Relaxed structures: P63/mmc Hf(0001) on P-6m2 WN(0001)

7 cells of Hf(0001) on 9 of WN(0001), with [1-540] along [11-20]; the film is strained by +1.4% and +1.4% in the plane and −0.4% along its normal. The learned potential PET-MAD placed the film on the substrate, for up to three pairs of terminations. DFT then relaxed up to 6 Å on each side of the interface, with the rest of the substrate held and the rest of the film rigid, and the same atoms of each slab alone.

The interface (Hf35N36W36), relaxed in r2SCAN+rVV10:
107
Lattice="8.5346 0 0 -4.2673 7.3912 0 0 0 34.56" pbc="T T F"
W 0.006 0.006 6.55
W 2.851 0.006 6.55
W 5.696 0.006 6.55
W -1.416 2.47 6.55
W 1.429 2.47 6.55
W 4.274 2.47 6.55
W -2.838 4.934 6.55
W 0.007 4.934 6.55
W 2.851 4.934 6.55
N 0.008 1.647 7.977
N 2.853 1.647 7.977
N 5.698 1.647 7.977
N -1.415 4.111 7.977
N 1.43 4.111 7.977
N 4.275 4.111 7.977
N -2.837 6.575 7.977
N 0.008 6.575 7.977
N 2.853 6.575 7.977
W 0.009 0.005 9.353
W 2.854 0.005 9.353
W 5.699 0.005 9.353
W -1.414 2.469 9.353
W 1.431 2.469 9.353
W 4.276 2.469 9.353
W -2.836 4.932 9.353
W 0.009 4.932 9.353
W 2.854 4.932 9.353
N 0.003 1.644 10.802
N 2.848 1.644 10.802
N 5.693 1.644 10.802
N -1.419 4.108 10.802
N 1.426 4.108 10.802
N 4.271 4.108 10.802
N -2.841 6.572 10.802
N 0.003 6.572 10.802
N 2.848 6.572 10.802
W -1.419 2.466 12.238
W 1.423 2.468 12.227
W 4.275 2.466 12.231
W -2.839 4.927 12.242
W -0.002 4.929 12.235
W 2.853 4.938 12.234
W -1.419 7.386 12.229
W 1.436 7.38 12.235
W 4.264 7.385 12.238
N -0.012 1.645 13.684
N 2.854 1.636 13.653
N 5.704 1.613 13.682
N -1.411 4.097 13.692
N 1.447 4.119 13.687
N 4.299 4.113 13.683
N 0.017 6.539 13.683
N -2.853 6.564 13.696
N 2.862 6.56 13.71
W -0.008 0.019 15.117
W 4.292 2.447 15.08
W 7.104 2.449 15.122
W 1.433 2.475 15.082
W -2.829 4.938 15.127
W 0.025 4.907 15.124
W 2.889 4.924 15.119
W -1.426 7.379 15.08
W 1.421 7.352 15.117
N 2.858 1.636 16.269
N 5.664 1.552 16.389
N 0.008 1.705 16.385
N 1.524 4.104 16.395
N 4.346 4.064 16.387
N -0.047 6.522 16.383
N -2.883 6.633 16.392
N -1.41 4.096 16.469
N 2.857 6.561 16.527
Hf -0.078 0.405 18.093
Hf 5.782 2.88 18.064
Hf 0.3 3.554 18.064
Hf 3.255 4.775 18.095
Hf -1.807 5.856 18.069
Hf 1.104 7.099 18.097
Hf 2.845 1.632 18.305
Hf 6.561 0.976 20.517
Hf 1.573 5.156 20.513
Hf 4.707 6.133 20.516
Hf 0.99 1.98 20.615
Hf 4.104 3.069 20.616
Hf -1.405 4.082 20.585
Hf -0.781 7.217 20.614
Hf -0.193 0.57 23.076
Hf 2.855 1.625 23.076
Hf 5.903 2.681 23.076
Hf 0.416 3.737 23.076
Hf 3.465 4.793 23.076
Hf -2.022 5.849 23.076
Hf 1.026 6.905 23.076
Hf 6.511 0.919 25.629
Hf 1.025 1.975 25.629
Hf 4.073 3.031 25.629
Hf -1.414 4.087 25.629
Hf 1.634 5.143 25.629
Hf 4.682 6.199 25.629
Hf -0.804 7.254 25.629
Hf -0.195 0.566 28.032
Hf 2.853 1.622 28.032
Hf 5.901 2.678 28.032
Hf 0.414 3.734 28.032
Hf 3.462 4.79 28.032
Hf -2.024 5.845 28.032
Hf 1.024 6.901 28.032

The strained slab of P63/mmc Hf(0001) alone (Hf35), relaxed in r2SCAN+rVV10:
35
Lattice="8.5346 0 0 -4.2673 7.3912 0 0 0 23.04" pbc="T T F"
Hf -0.227 0.587 6.628
Hf 2.82 1.642 6.627
Hf 5.868 2.698 6.628
Hf 0.382 3.754 6.628
Hf 3.43 4.81 6.628
Hf -2.056 5.867 6.628
Hf 0.991 6.922 6.628
Hf 6.502 0.94 8.978
Hf 1.015 1.995 8.978
Hf 4.063 3.051 8.978
Hf -1.423 4.107 8.978
Hf 1.625 5.163 8.978
Hf 4.673 6.219 8.978
Hf -0.814 7.276 8.979
Hf -0.199 0.574 11.519
Hf 2.85 1.63 11.519
Hf 5.898 2.686 11.519
Hf 0.411 3.741 11.519
Hf 3.459 4.797 11.519
Hf -2.027 5.853 11.519
Hf 1.021 6.909 11.519
Hf 6.506 0.923 14.072
Hf 1.019 1.979 14.072
Hf 4.067 3.035 14.072
Hf -1.419 4.091 14.072
Hf 1.629 5.147 14.072
Hf 4.677 6.203 14.072
Hf -0.809 7.259 14.072
Hf -0.201 0.57 16.475
Hf 2.848 1.626 16.475
Hf 5.896 2.682 16.475
Hf 0.409 3.738 16.475
Hf 3.457 4.794 16.475
Hf -2.029 5.85 16.475
Hf 1.019 6.906 16.475

The interface (Hf35N36W36), relaxed in r2SCAN+rVV10:
107
Lattice="8.5346 0 0 -4.2673 7.3912 0 0 0 35.84" pbc="T T F"
N 0.006 1.647 6.801
N 2.851 1.647 6.801
N 5.696 1.647 6.801
N -1.416 4.111 6.801
N 1.429 4.111 6.801
N 4.274 4.111 6.801
N -2.838 6.575 6.801
N 0.006 6.575 6.801
N 2.851 6.575 6.801
W 0.005 0.004 7.93
W 2.85 0.004 7.93
W 5.695 0.004 7.93
W -1.417 2.468 7.93
W 1.428 2.468 7.93
W 4.273 2.468 7.93
W -2.84 4.932 7.93
W 0.005 4.932 7.93
W 2.85 4.932 7.93
N 0.003 1.645 9.468
N 2.847 1.645 9.468
N 5.692 1.645 9.468
N -1.42 4.109 9.468
N 1.425 4.109 9.468
N 4.27 4.109 9.468
N -2.842 6.572 9.468
N 0.002 6.572 9.468
N 2.847 6.572 9.468
W 0.001 0.002 10.838
W 2.846 0.002 10.838
W 5.691 0.002 10.838
W -1.421 2.466 10.838
W 1.424 2.466 10.838
W 4.269 2.466 10.838
W -2.844 4.93 10.838
W 0.001 4.93 10.838
W 2.846 4.93 10.838
N 2.843 1.645 12.25
N 0.001 1.649 12.27
N 5.683 1.654 12.276
N -1.431 4.107 12.271
N 1.415 4.109 12.273
N 4.26 4.122 12.267
N -2.853 6.578 12.267
N -0.008 6.574 12.257
N 2.838 6.58 12.263
W 2.829 0.016 13.721
W 5.638 0.012 13.704
W 8.521 0.011 13.717
W -1.411 2.451 13.711
W 1.432 2.47 13.714
W 4.251 2.497 13.704
W -0.023 4.927 13.71
W 5.677 4.939 13.717
W 2.809 4.958 13.717
N 0.034 1.633 15.084
N 2.861 1.696 15.101
N 5.668 1.654 15.093
N -1.417 4.067 15.088
N 1.4 4.121 15.128
N 4.243 4.176 15.076
N -0.065 6.547 15.089
N -2.865 6.592 15.11
N 2.768 6.589 15.094
W 5.507 0.03 16.557
W 2.784 0.086 16.598
W 7.146 2.329 16.554
W 1.449 2.468 16.612
W 4.362 2.611 16.559
W -2.792 4.947 16.576
W -0.063 4.899 16.609
W 2.823 4.994 16.604
W 4.214 7.335 16.594
Hf 0.757 1.056 19.062
Hf 3.725 1.872 19.061
Hf -1.685 3.259 19.056
Hf 1.416 4.144 19.05
Hf 4.418 5.11 19.059
Hf -0.933 6.234 19.054
Hf 2.211 7.268 19.061
Hf 5.676 1.682 21.507
Hf 0.159 2.753 21.54
Hf 3.235 3.752 21.544
Hf 0.823 5.917 21.541
Hf 2.615 0.615 21.58
Hf -2.234 4.86 21.583
Hf 3.856 6.93 21.588
Hf 0.811 0.97 24.041
Hf 3.859 2.026 24.041
Hf -1.627 3.082 24.041
Hf 1.421 4.138 24.041
Hf 4.469 5.194 24.041
Hf -1.017 6.25 24.041
Hf 2.031 7.305 24.041
Hf 2.642 0.616 26.594
Hf 5.69 1.672 26.594
Hf 0.203 2.728 26.594
Hf 3.251 3.783 26.594
Hf -2.235 4.839 26.594
Hf 0.813 5.895 26.594
Hf 3.861 6.951 26.594
Hf 0.813 0.966 28.996
Hf 3.861 2.022 28.996
Hf -1.625 3.078 28.996
Hf 1.423 4.134 28.996
Hf 4.471 5.19 28.996
Hf -1.015 6.246 28.996
Hf 2.033 7.302 28.996
